Relaxed structures: P63/mmc SrIn2P2(10-10) on P4mm BaTiO3(210)

1 cell of SrIn2P2(10-10) on 2 of BaTiO3(210), with [1-210] along [001]; the film is strained by −0.5% and −1.7% in the plane and +0.6% along its normal. The learned potential PET-MAD placed the film on the substrate, for up to three pairs of terminations. DFT then relaxed up to 6 Å on each side of the interface, with the rest of the substrate held and the rest of the film rigid, and the same atoms of each slab alone.

The interface (22 Ba, 28 In, 66 O, 28 P, 14 Sr and 22 Ti atoms), relaxed in r2SCAN+rVV10:
180
Lattice="4.0379 0 0 0 17.7819 0 0 0 60.48" pbc="T T F"
O 1.963 1.147 7.419
O 1.963 10.038 7.419
Ba 4.011 5.435 7.552
Ba 4.011 14.326 7.552
O 3.969 2.899 8.208
O 3.969 11.79 8.208
O 1.975 7.042 8.273
O 1.975 15.933 8.273
Ti 2.055 2.573 8.396
Ti 2.055 11.464 8.396
Ba 0.012 0.02 8.851
Ba 0.012 8.911 8.851
O 1.955 4.552 9.006
O 1.955 13.443 9.006
Ti 2.047 6.312 9.983
O 3.962 6.265 10.014
Ti 2.047 15.203 9.983
O 3.962 15.156 10.014
O 1.974 1.81 10.058
O 1.974 10.701 10.058
O 1.954 8.04 10.901
O 1.954 16.931 10.901
Ba 0.009 3.605 10.953
Ba 0.009 12.496 10.953
Ti 2.115 0.859 11.819
O 3.939 0.886 11.781
O 1.971 5.321 11.82
Ti 2.115 9.75 11.819
O 3.939 9.777 11.781
O 1.971 14.212 11.82
O 1.974 2.667 12.69
Ba 0.013 7.113 12.69
O 1.974 11.558 12.69
Ba 0.013 16.004 12.69
O 1.974 0 13.579
Ti 2.087 4.446 13.579
O 3.953 4.446 13.579
O 1.974 8.891 13.579
Ti 2.087 13.336 13.579
O 3.953 13.336 13.579
Ba 0.013 1.778 14.468
O 1.974 6.224 14.468
Ba 0.013 10.669 14.468
O 1.974 15.115 14.468
O 1.974 3.556 15.357
Ti 2.087 8.002 15.357
O 3.953 8.002 15.357
O 1.974 12.447 15.357
Ti 2.087 16.893 15.357
O 3.953 16.893 15.357
O 1.974 0.889 16.246
Ba 0.013 5.335 16.246
O 1.974 9.78 16.246
Ba 0.013 14.225 16.246
Ti 2.087 2.667 17.135
O 3.953 2.667 17.135
O 1.974 7.113 17.135
Ti 2.087 11.558 17.135
O 3.953 11.558 17.135
O 1.974 16.004 17.135
Ba 0.013 0 18.024
O 1.974 4.446 18.024
Ba 0.013 8.891 18.024
O 1.974 13.336 18.024
O 1.974 1.778 18.913
Ti 2.087 6.224 18.913
O 3.953 6.224 18.913
O 1.974 10.669 18.913
Ti 2.087 15.115 18.913
O 3.953 15.115 18.913
Ba 0.013 3.556 19.803
O 1.974 8.002 19.803
Ba 0.013 12.447 19.803
O 1.974 16.893 19.803
Ti 2.087 0.889 20.692
O 3.953 0.889 20.692
O 1.974 5.335 20.692
Ti 2.087 9.78 20.692
O 3.953 9.78 20.692
O 1.974 14.225 20.692
O 1.955 2.721 21.645
Ba 4.036 7.16 21.574
O 1.981 11.576 21.628
Ba 0.018 16.07 21.625
O 1.973 0.101 22.419
Ti 2.07 4.503 22.363
O 1.934 8.902 22.417
Ti 2.109 13.421 22.422
O 3.94 4.415 22.548
O 3.964 13.341 22.523
O 1.934 6.149 23.342
Ba 0.007 10.633 23.294
O 1.975 15.093 23.328
Ba 4.027 1.686 23.35
O 3.883 7.954 24.141
O 3.968 16.877 24.235
Ti 2.061 7.95 24.27
O 2.061 12.516 24.432
Ti 2.088 16.801 24.472
O 2.024 3.526 24.668
O 2.032 9.779 25.079
Ba 3.973 5.358 25.158
Ba 0.027 14.305 25.235
O 1.991 0.909 25.274
O 1.752 7.085 25.84
Ti 2.03 11.37 25.834
O 2.023 15.812 25.888
O 0.107 11.478 26.038
Ti 1.968 2.453 26.088
O 0.206 2.812 26.662
In 0.823 7.49 27.762
In 0.194 10.156 27.964
P 2.257 11.642 28.46
P 2.763 6.098 28.552
Sr 0.484 3.815 29.309
Sr 0.352 13.54 29.788
P 2.493 2.365 30.812
In 2.585 7.312 30.873
P 2.401 15.244 30.917
In 2.408 10.149 30.978
In 0.47 1.312 32.033
P 0.406 11.354 32.036
P 0.545 6.31 32.075
In 0.391 16.336 32.073
Sr 2.514 4.296 33.174
Sr 2.45 13.342 33.281
In 0.472 7.455 34.449
In 0.449 10.19 34.447
P 0.466 2.45 34.47
P 0.455 15.195 34.477
In 2.482 1.299 35.674
P 2.49 6.304 35.651
P 2.469 11.341 35.651
In 2.476 16.346 35.679
Sr 0.468 4.379 36.849
Sr 0.453 13.267 36.854
P 2.485 2.45 38.049
In 2.491 7.455 38.027
In 2.468 10.19 38.026
P 2.474 15.195 38.056
P 0.471 6.304 39.229
P 0.45 11.341 39.23
In 0.464 1.299 39.253
In 0.457 16.346 39.258
Sr 2.487 4.379 40.428
Sr 2.472 13.267 40.432
P 0.466 2.45 41.627
In 0.472 7.455 41.605
In 0.449 10.19 41.604
P 0.455 15.195 41.634
In 2.482 1.299 42.831
P 2.49 6.304 42.808
P 2.469 11.341 42.808
In 2.476 16.346 42.836
Sr 0.468 4.379 44.006
Sr 0.453 13.267 44.01
P 2.485 2.45 45.205
In 2.491 7.455 45.184
In 2.468 10.19 45.182
P 2.474 15.195 45.212
In 0.464 1.299 46.409
P 0.471 6.304 46.386
P 0.45 11.341 46.386
In 0.457 16.346 46.415
Sr 2.485 4.442 47.597
Sr 2.471 13.205 47.598
P 0.463 2.436 48.804
In 0.466 7.442 48.835
In 0.454 10.192 48.832
P 0.456 15.2 48.811
In 2.481 1.319 49.976
P 2.485 6.313 49.976
P 2.474 11.328 49.973
In 2.476 16.307 49.989
Sr 0.464 4.59 51.128
Sr 0.455 13.051 51.132
P 2.482 2.627 52.396
P 2.478 14.999 52.416
In 0.463 1.301 53.07
In 0.459 16.327 53.093

The strained slab of P63/mmc SrIn2P2(10-10) alone (28 In, 28 P and 14 Sr atoms), relaxed in r2SCAN+rVV10:
70
Lattice="4.0379 0 0 0 17.7819 0 0 0 38.4" pbc="T T F"
In 0.463 7.499 6.681
In 0.46 10.215 6.68
P 2.483 6.116 7.17
P 2.479 11.597 7.173
Sr 0.466 4.162 8.489
Sr 0.459 13.55 8.492
P 2.485 2.457 9.648
In 2.485 7.449 9.624
In 2.477 10.263 9.624
P 2.478 15.251 9.655
In 0.466 1.346 10.81
P 0.467 6.341 10.789
P 0.458 11.369 10.791
In 0.459 16.36 10.818
Sr 2.486 4.331 12.028
Sr 2.476 13.374 12.032
P 0.468 2.479 13.239
In 0.474 7.484 13.218
In 0.451 10.219 13.216
P 0.458 15.224 13.247
In 2.485 1.328 14.444
P 2.493 6.333 14.42
P 2.471 11.37 14.42
In 2.479 16.375 14.449
Sr 0.47 4.408 15.618
Sr 0.455 13.296 15.623
P 2.487 2.479 16.818
In 2.494 7.484 16.796
In 2.47 10.219 16.795
P 2.476 15.224 16.825
In 0.466 1.328 18.022
P 0.474 6.333 17.998
P 0.452 11.37 17.999
In 0.46 16.375 18.027
Sr 2.489 4.408 19.197
Sr 2.474 13.296 19.201
P 0.468 2.479 20.396
In 0.474 7.484 20.375
In 0.451 10.219 20.373
P 0.458 15.224 20.403
In 2.485 1.328 21.6
P 2.493 6.333 21.577
P 2.471 11.37 21.577
In 2.479 16.375 21.605
Sr 0.47 4.408 22.775
Sr 0.455 13.296 22.78
P 2.487 2.479 23.975
In 2.494 7.484 23.953
In 2.47 10.219 23.951
P 2.476 15.224 23.982
In 0.466 1.328 25.179
P 0.474 6.333 25.155
P 0.452 11.37 25.155
In 0.46 16.375 25.184
Sr 2.487 4.471 26.366
Sr 2.473 13.235 26.367
P 0.465 2.465 27.574
In 0.468 7.471 27.604
In 0.456 10.221 27.601
P 0.458 15.229 27.581
In 2.483 1.348 28.745
P 2.487 6.342 28.745
P 2.476 11.357 28.742
In 2.478 16.337 28.758
Sr 0.467 4.619 29.897
Sr 0.458 13.08 29.901
P 2.484 2.656 31.165
P 2.48 15.028 31.185
In 0.465 1.33 31.839
In 0.461 16.356 31.862

The interface (22 Ba, 28 In, 66 O, 28 P, 14 Sr and 22 Ti atoms), relaxed in r2SCAN+rVV10:
180
Lattice="4.0379 0 0 0 17.7819 0 0 0 60.48" pbc="T T F"
O 3.878 2.6 6.911
O 3.878 11.491 6.911
Ti 2.057 2.871 7.343
Ti 2.057 11.762 7.343
O 1.995 7.292 7.354
O 1.995 16.182 7.354
Ba 4.03 8.812 7.992
Ba 4.03 17.703 7.992
O 1.975 4.438 8.09
O 1.975 13.329 8.09
O 1.952 1.781 8.745
O 1.952 10.672 8.745
Ti 2.083 6.333 8.799
Ti 2.083 15.224 8.799
O 3.945 6.262 9.025
O 3.945 15.153 9.025
Ba 0.004 3.646 9.932
O 1.95 8.058 9.902
Ba 0.004 12.537 9.932
O 1.95 16.949 9.902
O 3.93 0.906 10.695
O 3.93 9.797 10.695
Ti 2.094 0.82 10.833
O 1.968 5.273 10.846
Ti 2.094 9.711 10.833
O 1.968 14.164 10.846
O 1.96 2.625 11.618
Ba 0.011 7.054 11.614
O 1.96 11.516 11.618
Ba 0.011 15.945 11.614
O 1.974 0 12.546
Ti 2.087 4.446 12.546
O 3.953 4.446 12.546
O 1.974 8.891 12.546
Ti 2.087 13.336 12.546
O 3.953 13.336 12.546
Ba 0.013 1.778 13.435
O 1.974 6.224 13.435
Ba 0.013 10.669 13.435
O 1.974 15.115 13.435
O 1.974 3.556 14.324
Ti 2.087 8.002 14.324
O 3.953 8.002 14.324
O 1.974 12.447 14.324
Ti 2.087 16.893 14.324
O 3.953 16.893 14.324
O 1.974 0.889 15.213
Ba 0.013 5.335 15.213
O 1.974 9.78 15.213
Ba 0.013 14.225 15.213
Ti 2.087 2.667 16.102
O 3.953 2.667 16.102
O 1.974 7.113 16.102
Ti 2.087 11.558 16.102
O 3.953 11.558 16.102
O 1.974 16.004 16.102
Ba 0.013 0 16.991
O 1.974 4.446 16.991
Ba 0.013 8.891 16.991
O 1.974 13.336 16.991
O 1.974 1.778 17.881
Ti 2.087 6.224 17.881
O 3.953 6.224 17.881
O 1.974 10.669 17.881
Ti 2.087 15.115 17.881
O 3.953 15.115 17.881
Ba 0.013 3.556 18.77
O 1.974 8.002 18.77
Ba 0.013 12.447 18.77
O 1.974 16.893 18.77
Ti 2.087 0.889 19.659
O 3.953 0.889 19.659
O 1.974 5.335 19.659
Ti 2.087 9.78 19.659
O 3.953 9.78 19.659
O 1.974 14.225 19.659
O 1.971 2.688 20.541
O 1.972 11.58 20.545
Ba 0.01 7.126 20.557
Ba 0.013 16.037 20.581
O 1.975 0.033 21.422
Ti 2.114 4.46 21.406
O 1.968 8.929 21.41
Ti 2.111 13.386 21.394
O 3.937 4.451 21.463
O 3.943 13.345 21.467
Ba 0.004 1.734 22.306
O 1.953 6.202 22.335
Ba 0.009 10.62 22.269
O 1.96 15.075 22.347
O 1.972 3.528 23.185
Ti 2.052 7.889 23.239
O 3.952 7.982 23.193
O 1.977 12.421 23.207
O 3.969 16.863 23.25
Ti 2.049 16.831 23.306
O 1.938 9.748 24.221
O 1.963 0.774 24.256
Ba 0.003 14.226 24.33
Ba 0.005 5.311 24.404
Ti 2.037 2.759 24.849
Ti 2.084 11.589 24.799
O 1.969 7.204 24.936
O 3.978 2.434 25.002
O 3.94 11.394 25.01
O 1.979 16.057 24.977
Ba 4.006 8.807 25.735
O 1.97 4.178 25.827
Ba 4.02 17.694 25.783
O 1.932 13.102 25.864
In 1.954 13.108 27.943
In 1.973 10.431 28.662
P 3.974 14.381 28.812
P 3.991 8.9 29.02
Sr 1.972 6.879 30.181
Sr 1.959 16.18 30.258
In 3.978 13.072 31.219
P 3.979 0.199 31.319
P 3.99 5.186 31.369
In 3.991 10.245 31.417
In 1.961 1.306 32.498
In 1.971 4.077 32.52
P 1.972 9.094 32.528
P 1.959 14.088 32.495
Sr 3.991 7.069 33.735
Sr 3.979 16.106 33.735
P 1.971 5.216 34.945
In 1.977 10.221 34.923
In 1.954 12.956 34.922
P 1.96 0.179 34.952
In 3.988 4.065 36.149
P 3.995 9.07 36.126
P 3.974 14.107 36.126
In 3.981 1.33 36.154
Sr 1.973 7.144 37.324
Sr 1.958 16.033 37.329
P 3.979 0.179 38.531
P 3.99 5.216 38.524
In 3.996 10.221 38.502
In 3.973 12.956 38.501
In 1.962 1.33 39.733
In 1.969 4.065 39.728
P 1.976 9.07 39.704
P 1.955 14.107 39.704
Sr 3.992 7.144 40.902
Sr 3.977 16.033 40.907
P 1.96 0.179 42.109
P 1.971 5.216 42.102
In 1.977 10.221 42.08
In 1.954 12.956 42.079
In 3.981 1.33 43.311
In 3.988 4.065 43.306
P 3.995 9.07 43.282
P 3.974 14.107 43.283
Sr 1.973 7.144 44.481
Sr 1.958 16.033 44.485
P 3.979 0.179 45.687
P 3.99 5.216 45.68
In 3.996 10.221 45.658
In 3.973 12.956 45.657
In 1.962 1.33 46.889
In 1.969 4.065 46.884
P 1.976 9.07 46.861
P 1.955 14.107 46.861
Sr 3.99 7.208 48.071
Sr 3.976 15.971 48.072
P 1.961 0.184 49.286
P 1.968 5.202 49.279
In 1.971 10.208 49.31
In 1.959 12.958 49.307
P 3.979 14.094 50.448
In 3.981 1.291 50.464
In 3.986 4.085 50.451
P 3.99 9.078 50.451
Sr 1.969 7.355 51.603
Sr 1.96 15.817 51.607
P 3.987 5.393 52.871
P 3.983 17.764 52.891
In 1.968 4.067 53.544
In 1.964 1.311 53.568
